Relaxed structures from a DFT study of C on As's site next to interstitial H in GaAs (F-43m)

They can include metastable forms and reference structures, such as a clean host or a free molecule. Learned potentials proposed many of the starting structures, and made any amorphous part.

A periodic cell (As127CGa128H), relaxed in HSE06:
257
Lattice="-11.367 11.367 11.367 11.367 -11.367 11.367 11.367 11.367 -11.367" pbc="T T T"
Ga 11.367 11.364 -11.361
Ga 11.367 8.529 -8.524
Ga 8.529 11.36 -8.521
As 12.788 7.106 -7.103
As 9.951 9.948 -7.099
As 7.115 12.789 -7.098
Ga 5.683 5.686 -5.685
Ga 11.364 5.686 -5.685
Ga 8.526 8.529 -5.683
Ga 5.689 11.364 -5.683
Ga 8.528 14.188 -5.641
As 7.104 4.265 -4.261
As 12.785 4.262 -4.264
As 4.273 7.114 -4.26
As 9.946 7.106 -4.261
As 7.133 9.973 -4.257
As 4.263 12.784 -4.263
As 7.096 15.629 -4.262
As 4.259 18.471 -4.258
Ga 8.577 11.416 -2.852
Ga 5.686 2.842 -2.841
Ga 11.365 2.845 -2.834
Ga 17.053 2.841 -2.841
Ga 2.849 5.685 -2.845
Ga 8.526 5.685 -2.839
Ga 14.205 5.686 -2.845
Ga 5.702 8.541 -2.843
Ga 11.372 8.533 -2.848
Ga 2.842 11.364 -2.841
Ga 5.68 14.204 -2.837
Ga 2.838 17.052 -2.834
As 7.103 1.42 -1.414
As 12.787 1.42 -1.417
As 4.266 4.263 -1.42
As 9.936 4.261 -1.41
As 15.624 4.26 -1.426
As 1.424 7.104 -1.423
As 7.106 7.107 -1.417
As 12.784 7.105 -1.422
As 4.269 9.947 -1.42
As 9.952 9.955 -1.426
As 7.118 12.794 -1.427
As 4.263 15.63 -1.417
As 1.422 18.481 -1.41
Ga 5.679 0.004 0.012
Ga 2.846 2.837 -0.003
Ga 8.509 2.844 0.019
Ga 14.208 2.841 0.003
Ga 5.686 5.683 0.006
Ga 11.364 5.685 0
Ga 17.039 5.687 -0.011
Ga 2.849 8.519 -0.001
Ga 8.53 8.532 -0.004
Ga 14.204 8.524 0.002
Ga 5.695 11.371 -0.004
Ga 2.842 14.209 0.003
Ga -0.002 17.053 0
As 7.104 -1.421 1.423
As 18.471 -1.423 1.421
As -1.415 1.422 1.432
As 4.256 1.427 1.436
As 9.943 1.418 1.423
As 15.63 1.414 1.42
As 1.421 4.262 1.414
As 12.785 4.261 1.422
As 18.454 4.253 1.404
As 4.261 7.098 1.432
As 9.943 7.106 1.421
As 15.624 7.101 1.421
As 7.106 9.946 1.421
As 1.43 9.963 1.404
As -1.418 12.793 1.421
As 4.269 12.787 1.42
As 1.422 15.632 1.422
As 1.426 -1.394 1.451
As 7.077 4.257 1.451
Ga 5.678 -2.835 2.847
Ga 8.518 0.005 2.847
Ga 14.206 -0.019 2.827
Ga 0.042 2.821 2.845
Ga 11.365 2.839 2.844
Ga 17.049 2.834 2.848
Ga 2.862 5.641 2.845
Ga 8.521 5.683 2.843
Ga 14.205 5.681 2.843
Ga 5.69 8.521 2.846
Ga 11.366 8.531 2.836
Ga -0.015 8.564 2.803
Ga 2.849 11.368 2.848
Ga 8.53 11.372 2.835
Ga 0.002 14.212 2.843
Ga 5.702 14.211 2.827
Ga 2.844 17.052 2.844
Ga 2.83 0.049 2.894
Ga 5.634 2.852 2.895
As -1.467 4.23 4.218
As 1.453 7.15 4.218
As 7.103 -4.261 4.26
As 18.47 -4.26 4.261
As 4.257 -1.412 4.27
As 9.944 -1.42 4.26
As 15.632 -1.423 4.261
As 7.095 1.426 4.27
As 12.789 1.41 4.253
As 9.944 4.261 4.264
As 15.626 4.259 4.263
As 7.102 7.099 4.268
As 12.785 7.107 4.26
As 4.261 9.935 4.269
As 9.943 9.947 4.262
As -1.425 9.959 4.259
As -4.263 12.793 4.266
As 1.424 12.791 4.263
As 7.106 12.785 4.261
As -1.424 15.631 4.26
As 4.273 15.628 4.253
As 1.447 1.495 4.356
As 4.188 4.236 4.356
Ga -0.313 5.997 5.371
Ga 5.683 -5.682 5.682
Ga 11.365 -5.681 5.681
Ga 2.835 -2.834 5.69
Ga 8.519 -2.836 5.683
Ga 14.211 -2.843 5.682
Ga -0.004 0.022 5.68
Ga 5.664 0.019 5.691
Ga 11.365 0 5.682
Ga 8.517 2.848 5.69
Ga 14.205 2.834 5.683
Ga 5.661 5.687 5.68
Ga 11.364 5.685 5.682
Ga 17.041 5.682 5.685
Ga 2.862 8.522 5.726
Ga 8.521 8.524 5.684
Ga 14.205 8.524 5.686
Ga -2.881 8.564 5.669
Ga 0.001 11.376 5.685
Ga 5.686 11.361 5.684
Ga 11.364 11.367 5.682
Ga -2.841 14.212 5.686
Ga 2.849 14.212 5.683
Ga 2.699 2.984 5.975
H 0.967 4.715 6.653
As 12.785 -7.102 7.105
As 4.26 -4.262 7.102
As 9.943 -4.26 7.103
As 1.422 -1.406 7.107
As 7.095 -1.412 7.102
As 12.789 -1.421 7.102
As 4.25 1.433 7.123
As 9.945 1.423 7.102
As -1.328 1.495 7.131
As 7.089 4.261 7.107
As 12.788 4.265 7.103
As 4.188 7.011 7.132
As -1.467 7.149 7.137
As 9.944 7.104 7.106
As 7.077 9.916 7.11
As 12.785 9.946 7.106
As -4.28 9.963 7.115
As 1.421 9.954 7.105
As -1.421 12.791 7.109
As 4.266 12.787 7.104
As 9.936 12.777 7.107
C 1.607 4.075 7.292
Ga 0.29 2.983 8.384
Ga 2.699 5.392 8.384
Ga 8.526 -5.686 8.522
Ga 5.685 -2.843 8.522
Ga 11.369 -2.843 8.522
Ga 2.86 -0.005 8.544
Ga 8.526 -0.002 8.522
Ga 5.688 2.823 8.544
Ga 11.364 2.845 8.522
Ga -2.839 5.641 8.546
Ga 8.517 5.678 8.519
Ga -5.685 8.519 8.533
Ga 0.042 8.522 8.546
Ga 5.634 8.473 8.514
Ga 11.365 8.524 8.528
Ga 8.509 11.348 8.524
Ga -8.526 11.364 8.526
Ga -2.836 11.368 8.533
Ga 2.846 11.37 8.53
As 9.946 -7.108 9.943
As 7.104 -4.266 9.941
As 9.949 -1.421 9.941
As 1.439 1.432 9.935
As 12.79 1.426 9.941
As -1.328 4.236 9.872
As 4.25 4.244 9.934
As 9.945 4.265 9.945
As 1.447 7.011 9.872
As -4.252 7.098 9.945
As 7.095 7.097 9.941
As -1.415 9.935 9.945
As 4.256 9.931 9.94
As 9.943 9.944 9.95
As -9.947 12.784 9.947
As 7.103 12.781 9.947
As 4.271 -1.435 9.955
As 7.118 1.412 9.955
As -7.104 9.947 9.953
Ga 0.007 0.019 11.348
Ga -2.79 2.853 11.318
Ga -0.004 5.687 11.346
Ga 5.664 5.676 11.348
Ga 2.83 8.473 11.318
Ga 8.531 -8.533 11.366
Ga 11.368 -5.685 11.359
Ga 8.519 -2.836 11.356
Ga 5.685 -0.002 11.37
Ga 11.363 0.011 11.356
Ga 2.86 2.823 11.372
Ga 8.526 2.845 11.369
Ga -5.678 5.683 11.37
Ga -8.528 8.541 11.386
Ga -2.838 8.521 11.374
Ga 8.517 8.52 11.363
Ga 0 11.361 11.37
Ga 5.679 11.355 11.363
As 9.942 -4.259 12.775
As 1.418 -1.412 12.779
As 7.105 -1.422 12.79
As -1.415 1.426 12.779
As 4.271 1.412 12.802
As -4.233 4.257 12.762
As 1.422 4.261 12.774
As 7.095 4.265 12.779
As -7.102 7.107 12.79
As -1.416 7.099 12.786
As 4.257 7.097 12.779
As 9.944 7.107 12.787
As 1.426 9.916 12.762
Ga 8.486 -5.669 14.17
Ga 5.672 -2.836 14.203
Ga 2.837 -0.002 14.211
Ga 8.519 0.011 14.203
Ga 0.005 2.848 14.201
Ga 5.685 2.845 14.211
Ga -2.841 5.683 14.205
Ga 2.835 5.678 14.201
Ga 8.519 5.684 14.203
Ga 0 8.524 14.205
Ga 5.678 8.52 14.202
As 7.091 -4.259 15.626
As 4.257 -1.421 15.633
As 1.418 1.423 15.629
As -1.421 4.261 15.628
As 4.26 4.265 15.629
As 1.422 7.104 15.628
Ga 5.672 0.011 17.047
Ga -2.841 2.839 17.049
Ga 2.838 2.845 17.048
As 4.257 1.426 18.474
As -4.263 4.261 18.469
Ga -0.002 2.834 19.889

A periodic cell (As127CGa128H), relaxed in DD-r2SCAN (8.6% exact exchange):
257
Lattice="-11.3152 11.3152 11.3152 11.3152 -11.3152 11.3152 11.3152 11.3152 -11.3152" pbc="T T T"
Ga 11.316 11.312 -11.309
Ga 11.315 8.49 -8.484
Ga 8.49 11.308 -8.482
As 7.071 7.074 -7.073
As 12.731 7.073 -7.07
As 9.906 9.902 -7.066
As 7.082 12.73 -7.065
Ga 5.658 5.659 -5.658
Ga 11.313 5.659 -5.659
Ga 8.488 8.49 -5.657
Ga 5.663 11.312 -5.656
Ga 8.489 14.123 -5.616
As 7.073 4.245 -4.241
As 12.728 4.242 -4.244
As 4.254 7.081 -4.24
As 9.901 7.073 -4.241
As 7.101 9.926 -4.237
As 4.244 12.725 -4.243
As 7.065 15.557 -4.241
As 4.24 18.386 -4.238
Ga 5.661 2.828 -2.827
Ga 11.314 2.831 -2.821
Ga 16.976 2.827 -2.828
Ga 2.836 5.658 -2.831
Ga 8.488 5.659 -2.825
Ga 14.141 5.659 -2.831
Ga 5.676 8.501 -2.83
Ga 11.321 8.494 -2.834
Ga 2.83 11.311 -2.828
Ga 8.538 11.363 -2.838
Ga 5.654 14.139 -2.823
Ga 2.826 16.973 -2.821
As 7.071 1.413 -1.407
As 12.729 1.413 -1.41
As 4.247 4.243 -1.413
As 9.892 4.241 -1.403
As 15.554 4.24 -1.418
As 1.418 7.071 -1.416
As 7.074 7.074 -1.41
As 12.727 7.072 -1.415
As 4.25 9.901 -1.412
As 9.907 9.909 -1.419
As 1.417 12.733 -1.418
As 7.086 12.735 -1.42
As 4.244 15.558 -1.41
As 1.416 18.396 -1.403
Ga 5.654 0.003 0.012
Ga 2.833 2.824 -0.002
Ga 8.471 2.83 0.019
Ga 14.144 2.827 0.004
Ga 5.66 5.656 0.007
Ga 11.313 5.659 0.001
Ga 16.963 5.661 -0.009
Ga 2.836 8.48 0
Ga 8.492 8.493 -0.004
Ga 14.14 8.485 0.002
Ga 5.669 11.318 -0.003
Ga 2.83 14.143 0.004
Ga -0.002 16.974 0.001
As 1.419 -1.389 1.444
As 7.072 -1.415 1.417
As 18.387 -1.417 1.415
As -1.409 1.414 1.426
As 4.237 1.42 1.429
As 9.899 1.411 1.417
As 15.559 1.407 1.414
As 1.415 4.242 1.408
As 7.046 4.238 1.444
As 12.727 4.241 1.416
As 18.372 4.233 1.4
As 4.242 7.065 1.426
As 9.898 7.073 1.415
As 15.554 7.068 1.416
As 1.424 9.915 1.4
As 7.074 9.9 1.415
As -1.411 12.734 1.416
As 4.25 12.728 1.414
As 1.415 15.56 1.416
As -1.416 18.389 1.415
Ga 5.653 -2.822 2.835
Ga 8.479 0.004 2.835
Ga 14.142 -0.019 2.815
Ga 0.041 2.808 2.832
Ga 11.313 2.826 2.831
Ga 16.972 2.821 2.836
Ga 2.849 5.616 2.833
Ga 8.483 5.657 2.831
Ga 14.14 5.655 2.831
Ga -0.014 8.522 2.794
Ga 5.664 8.482 2.833
Ga 11.314 8.492 2.823
Ga 2.836 11.315 2.836
Ga 8.491 11.319 2.823
Ga 0.002 14.147 2.831
Ga 5.676 14.145 2.815
Ga 2.831 16.974 2.831
Ga 2.818 0.048 2.881
Ga 5.609 2.839 2.881
As 7.071 -4.242 4.242
As 9.9 -1.414 4.242
As 15.562 -1.417 4.242
As 12.731 1.404 4.235
As -1.455 4.21 4.204
As 9.899 4.241 4.245
As 15.556 4.239 4.244
As 1.447 7.112 4.204
As 7.07 7.066 4.249
As 12.728 7.074 4.241
As -1.417 9.913 4.241
As 4.243 9.89 4.25
As 9.898 9.901 4.243
As -4.243 12.734 4.247
As 1.418 12.732 4.244
As 7.074 12.726 4.242
As -1.417 15.56 4.241
As 4.253 15.556 4.235
As 4.238 -1.406 4.251
As 7.063 1.419 4.251
As 1.439 1.486 4.334
As 4.171 4.217 4.334
Ga -0.296 5.953 5.362
Ga -2.865 8.522 5.644
Ga 5.658 -5.657 5.656
Ga 11.313 -5.656 5.656
Ga 2.823 -2.822 5.664
Ga 8.48 -2.823 5.658
Ga 14.146 -2.831 5.657
Ga -0.003 0.02 5.655
Ga 5.638 0.019 5.666
Ga 11.314 -0.001 5.656
Ga 8.479 2.834 5.664
Ga 14.141 2.821 5.657
Ga 5.637 5.66 5.655
Ga 11.313 5.659 5.656
Ga 16.964 5.655 5.66
Ga 2.849 8.483 5.699
Ga 8.483 8.484 5.659
Ga 14.14 8.485 5.661
Ga 0.002 11.323 5.66
Ga 5.66 11.309 5.659
Ga 11.313 11.314 5.657
Ga -2.828 14.147 5.661
Ga 2.836 14.146 5.657
Ga 2.687 2.97 5.941
H 0.957 4.7 6.615
As 12.728 -7.071 7.073
As 4.242 -4.243 7.07
As 9.898 -4.241 7.071
As 1.416 -1.401 7.075
As 7.063 -1.406 7.07
As 12.731 -1.416 7.07
As 4.229 1.427 7.091
As 9.9 1.415 7.07
As -1.324 1.486 7.098
As 7.058 4.241 7.075
As 12.73 4.244 7.071
As 4.171 6.981 7.098
As -1.455 7.112 7.105
As 9.899 7.071 7.074
As -4.258 9.915 7.082
As 1.415 9.908 7.074
As 7.046 9.871 7.078
As 12.727 9.9 7.074
As -7.076 12.733 7.075
As -1.414 12.732 7.077
As 4.247 12.728 7.072
As 9.892 12.719 7.075
C 1.597 4.06 7.256
Ga 0.282 2.97 8.346
Ga 2.687 5.375 8.346
Ga 8.488 -5.66 8.484
Ga 5.659 -2.831 8.484
Ga 11.317 -2.831 8.484
Ga 2.847 -0.005 8.505
Ga 8.488 -0.002 8.484
Ga 5.662 2.81 8.505
Ga 11.313 2.831 8.484
Ga -2.826 5.616 8.507
Ga 8.479 5.651 8.481
Ga 5.61 8.434 8.477
Ga -5.658 8.48 8.495
Ga 0.041 8.483 8.507
Ga 11.313 8.484 8.49
Ga -8.486 11.311 8.488
Ga -2.823 11.315 8.495
Ga 2.833 11.318 8.492
Ga 8.471 11.296 8.485
As -1.324 4.218 9.829
As 1.439 6.981 9.829
As 9.901 -7.077 9.899
As 7.072 -4.247 9.897
As 4.251 -1.428 9.91
As 9.904 -1.415 9.897
As 1.432 1.427 9.888
As 7.085 1.406 9.91
As 4.229 4.225 9.888
As 9.9 4.245 9.9
As -4.233 7.066 9.901
As 7.063 7.065 9.896
As -7.071 9.901 9.908
As -1.409 9.89 9.901
As 4.237 9.886 9.896
As 9.899 9.898 9.905
As -9.901 12.725 9.902
As 7.071 12.722 9.903
Ga 8.493 -8.494 11.315
Ga 11.317 -5.66 11.308
Ga 8.481 -2.824 11.306
Ga 0.007 0.019 11.296
Ga 5.66 -0.003 11.318
Ga 11.312 0.009 11.306
Ga -2.777 2.839 11.268
Ga 2.847 2.81 11.32
Ga 8.488 2.832 11.317
Ga 5.637 5.649 11.296
Ga -5.652 5.656 11.319
Ga -0.003 5.66 11.295
Ga 2.818 8.434 11.268
Ga -8.488 8.501 11.335
Ga -2.825 8.482 11.323
Ga 8.479 8.481 11.311
Ga 0.001 11.309 11.319
Ga 5.654 11.303 11.312
As 9.898 -4.241 12.718
As 1.412 -1.406 12.721
As 7.074 -1.417 12.732
As -1.408 1.419 12.722
As 4.251 1.406 12.743
As -4.214 4.238 12.704
As 1.416 4.241 12.717
As 7.063 4.245 12.721
As -7.069 7.074 12.733
As -1.409 7.066 12.729
As 4.238 7.065 12.722
As 1.419 9.871 12.704
Ga 8.451 -5.644 14.109
Ga 5.647 -2.824 14.139
Ga 2.825 -0.002 14.146
Ga 8.481 0.01 14.139
Ga 0.005 2.834 14.137
Ga 5.659 2.832 14.146
Ga -2.827 5.657 14.141
Ga 2.823 5.652 14.137
Ga 8.48 5.658 14.139
Ga 0 8.484 14.141
Ga 5.653 8.481 14.138
As 7.06 -4.241 15.556
As 4.239 -1.415 15.562
As 1.412 1.415 15.559
As -1.414 4.241 15.557
As 4.242 4.245 15.559
As 1.416 7.071 15.557
Ga 5.648 0.009 16.97
Ga -2.827 2.826 16.972
Ga 2.826 2.831 16.971
As -4.243 4.241 18.385
Ga -0.001 2.821 19.799

A periodic cell (As127CGa128H), relaxed in r2SCAN:
257
Lattice="-11.3358 11.3358 11.3358 11.3358 -11.3358 11.3358 11.3358 11.3358 -11.3358" pbc="T T T"
Ga 11.337 11.332 -11.329
Ga 11.336 8.505 -8.5
Ga 8.506 11.328 -8.497
As 7.084 7.087 -7.086
As 12.754 7.086 -7.083
As 9.924 9.92 -7.079
As 7.095 12.753 -7.078
Ga 5.668 5.669 -5.669
Ga 11.334 5.67 -5.669
Ga 8.503 8.505 -5.667
Ga 5.673 11.332 -5.666
Ga 8.505 14.149 -5.627
As 12.751 4.25 -4.252
As 4.252 12.749 -4.251
As 7.085 4.253 -4.249
As 4.261 7.094 -4.248
As 9.92 7.086 -4.249
As 7.114 9.944 -4.245
As 7.078 15.585 -4.249
As 4.248 18.42 -4.246
Ga 5.671 2.833 -2.833
Ga 11.335 2.836 -2.826
Ga 17.007 2.833 -2.833
Ga 2.841 5.668 -2.836
Ga 8.503 5.669 -2.831
Ga 14.167 5.67 -2.836
Ga 5.687 8.516 -2.835
Ga 11.341 8.509 -2.839
Ga 2.835 11.332 -2.833
Ga 8.553 11.384 -2.844
Ga 5.665 14.165 -2.829
Ga 2.831 17.004 -2.826
As 7.084 1.415 -1.41
As 12.752 1.416 -1.413
As 9.91 4.248 -1.406
As 15.582 4.248 -1.421
As 4.255 4.251 -1.416
As 1.421 7.084 -1.419
As 7.087 7.086 -1.413
As 12.75 7.085 -1.418
As 4.258 9.919 -1.415
As 9.926 9.927 -1.422
As 1.419 12.757 -1.421
As 7.099 12.758 -1.422
As 4.252 15.587 -1.413
As 1.419 18.429 -1.406
Ga 5.664 0.003 0.012
Ga 2.839 2.829 -0.002
Ga 8.487 2.835 0.019
Ga 14.17 2.833 0.004
Ga 5.671 5.666 0.006
Ga 11.334 5.669 0.001
Ga 16.994 5.671 -0.009
Ga 2.841 8.495 0
Ga 8.507 8.508 -0.004
Ga 14.166 8.5 0.002
Ga 5.679 11.339 -0.003
Ga 2.835 14.169 0.004
Ga -0.002 17.005 0.001
As 1.422 -1.392 1.447
As 7.085 -1.417 1.42
As 18.42 -1.42 1.417
As -1.411 1.417 1.428
As 4.245 1.422 1.432
As 9.917 1.413 1.42
As 15.588 1.41 1.417
As 1.418 4.249 1.41
As 7.059 4.245 1.447
As 12.75 4.249 1.418
As 18.406 4.241 1.403
As 4.25 7.078 1.428
As 9.917 7.086 1.417
As 15.582 7.081 1.418
As 1.426 9.933 1.403
As 7.087 9.919 1.417
As -1.414 12.757 1.418
As 4.258 12.751 1.417
As 1.418 15.589 1.418
As -1.418 18.422 1.417
Ga 5.663 -2.827 2.84
Ga 8.495 0.004 2.84
Ga 14.168 -0.019 2.82
Ga 0.041 2.813 2.838
Ga 11.334 2.831 2.836
Ga 17.003 2.826 2.841
Ga 2.854 5.627 2.838
Ga 8.498 5.667 2.836
Ga 14.166 5.665 2.836
Ga -0.015 8.536 2.8
Ga 5.675 8.498 2.838
Ga 11.335 8.508 2.828
Ga 2.841 11.336 2.841
Ga 8.507 11.34 2.828
Ga 0.002 14.173 2.836
Ga 5.687 14.171 2.82
Ga 2.836 17.005 2.836
Ga 2.823 0.048 2.886
Ga 5.62 2.844 2.886
As 7.084 -4.25 4.249
As 9.917 -1.417 4.249
As 15.59 -1.42 4.25
As 12.755 1.406 4.242
As -1.457 4.218 4.211
As 1.449 7.124 4.212
As 12.751 7.087 4.249
As -1.42 9.931 4.249
As 7.087 12.749 4.25
As -1.42 15.588 4.249
As 4.261 15.584 4.243
As 4.246 -1.409 4.258
As 7.076 1.422 4.258
As 1.442 1.489 4.343
As 4.178 4.225 4.343
As 9.917 4.249 4.252
As 15.584 4.246 4.252
As 7.083 7.079 4.257
As 4.251 9.908 4.258
As 9.917 9.919 4.25
As -4.251 12.757 4.255
As 1.421 12.755 4.252
Ga -0.292 5.959 5.377
Ga 5.668 -5.667 5.667
Ga 11.334 -5.666 5.666
Ga 2.828 -2.827 5.674
Ga 8.496 -2.828 5.668
Ga 14.172 -2.836 5.667
Ga -0.004 0.02 5.665
Ga 5.648 0.02 5.676
Ga 11.334 -0.001 5.667
Ga 8.494 2.839 5.674
Ga 14.167 2.826 5.668
Ga 5.647 5.671 5.665
Ga 11.334 5.669 5.667
Ga 16.995 5.665 5.671
Ga -2.869 8.536 5.654
Ga 2.854 8.498 5.709
Ga 8.498 8.5 5.669
Ga 14.166 8.5 5.671
Ga 0.002 11.344 5.671
Ga 5.671 11.33 5.67
Ga 11.334 11.335 5.667
Ga -2.833 14.173 5.671
Ga 2.841 14.172 5.668
Ga 2.692 2.975 5.952
H 0.958 4.709 6.627
As 12.751 -7.084 7.086
As 4.249 -4.251 7.083
As 9.916 -4.249 7.084
As 1.419 -1.403 7.088
As 7.075 -1.408 7.083
As 12.754 -1.418 7.083
As 4.237 1.43 7.103
As 9.918 1.418 7.083
As -1.326 1.489 7.111
As 7.071 4.248 7.088
As 12.753 4.252 7.084
As 4.178 6.993 7.111
As -1.457 7.125 7.118
As 9.917 7.084 7.087
As -4.266 9.933 7.095
As 1.418 9.926 7.087
As 7.059 9.889 7.091
As 12.75 9.918 7.087
As 9.91 12.742 7.088
As -7.089 12.757 7.088
As -1.417 12.755 7.09
As 4.255 12.752 7.085
C 1.6 4.067 7.269
Ga 0.283 2.975 8.361
Ga 2.692 5.384 8.361
Ga 8.503 -5.671 8.499
Ga 5.669 -2.836 8.499
Ga 11.338 -2.836 8.499
Ga 2.852 -0.005 8.521
Ga 8.503 -0.002 8.499
Ga 5.672 2.815 8.521
Ga 11.333 2.836 8.5
Ga -2.831 5.627 8.523
Ga 8.494 5.662 8.497
Ga 5.62 8.45 8.492
Ga -5.669 8.495 8.51
Ga 0.041 8.498 8.523
Ga 11.334 8.5 8.505
Ga -8.502 11.332 8.503
Ga -2.828 11.336 8.51
Ga 2.839 11.338 8.507
Ga 8.487 11.317 8.501
As -1.326 4.225 9.847
As 1.442 6.993 9.847
As 9.919 -7.089 9.917
As 7.085 -4.254 9.915
As 4.259 -1.431 9.928
As 9.922 -1.418 9.915
As 1.435 1.43 9.906
As 7.098 1.408 9.928
As 4.237 4.233 9.906
As 9.918 4.253 9.918
As -4.24 7.078 9.919
As 7.076 7.078 9.914
As -7.084 9.919 9.926
As -1.411 9.908 9.919
As 4.245 9.904 9.914
As 9.917 9.916 9.923
As -9.919 12.749 9.92
As 7.084 12.746 9.921
Ga 8.508 -8.51 11.336
Ga 11.338 -5.671 11.328
Ga 8.496 -2.829 11.326
Ga 0.007 0.02 11.316
Ga 5.67 -0.003 11.339
Ga 11.332 0.009 11.327
Ga -2.783 2.844 11.288
Ga 2.852 2.815 11.341
Ga 8.503 2.837 11.338
Ga -5.662 5.666 11.34
Ga -0.004 5.671 11.316
Ga 5.648 5.66 11.316
Ga 2.823 8.45 11.288
Ga -2.83 8.498 11.344
Ga 8.495 8.496 11.332
Ga 0.001 11.33 11.34
Ga 5.664 11.324 11.333
Ga -8.504 8.516 11.355
As 9.916 -4.249 12.741
As 1.414 -1.408 12.744
As -1.41 1.422 12.745
As -4.222 4.245 12.728
As 1.419 4.249 12.74
As 7.075 4.253 12.744
As 4.246 7.078 12.745
As 1.422 9.889 12.728
As 7.086 -1.419 12.755
As 4.259 1.408 12.767
As -7.082 7.086 12.756
As -1.412 7.079 12.752
Ga 8.467 -5.654 14.135
Ga 5.658 -2.829 14.165
Ga 2.83 -0.002 14.172
Ga 8.496 0.01 14.165
Ga 0.005 2.839 14.163
Ga 5.669 2.837 14.172
Ga -2.833 5.667 14.167
Ga 2.828 5.662 14.163
Ga 8.496 5.668 14.164
Ga 0 8.5 14.167
Ga 5.663 8.496 14.164
As 7.072 -4.249 15.585
As 4.246 -1.418 15.59
As 1.414 1.418 15.587
As -1.416 4.249 15.586
As 4.249 4.253 15.587
As 1.418 7.084 15.586
Ga 5.658 0.009 17.001
Ga -2.832 2.831 17.003
Ga 2.831 2.836 17.002
As -4.25 4.249 18.419
Ga -0.001 2.826 19.835
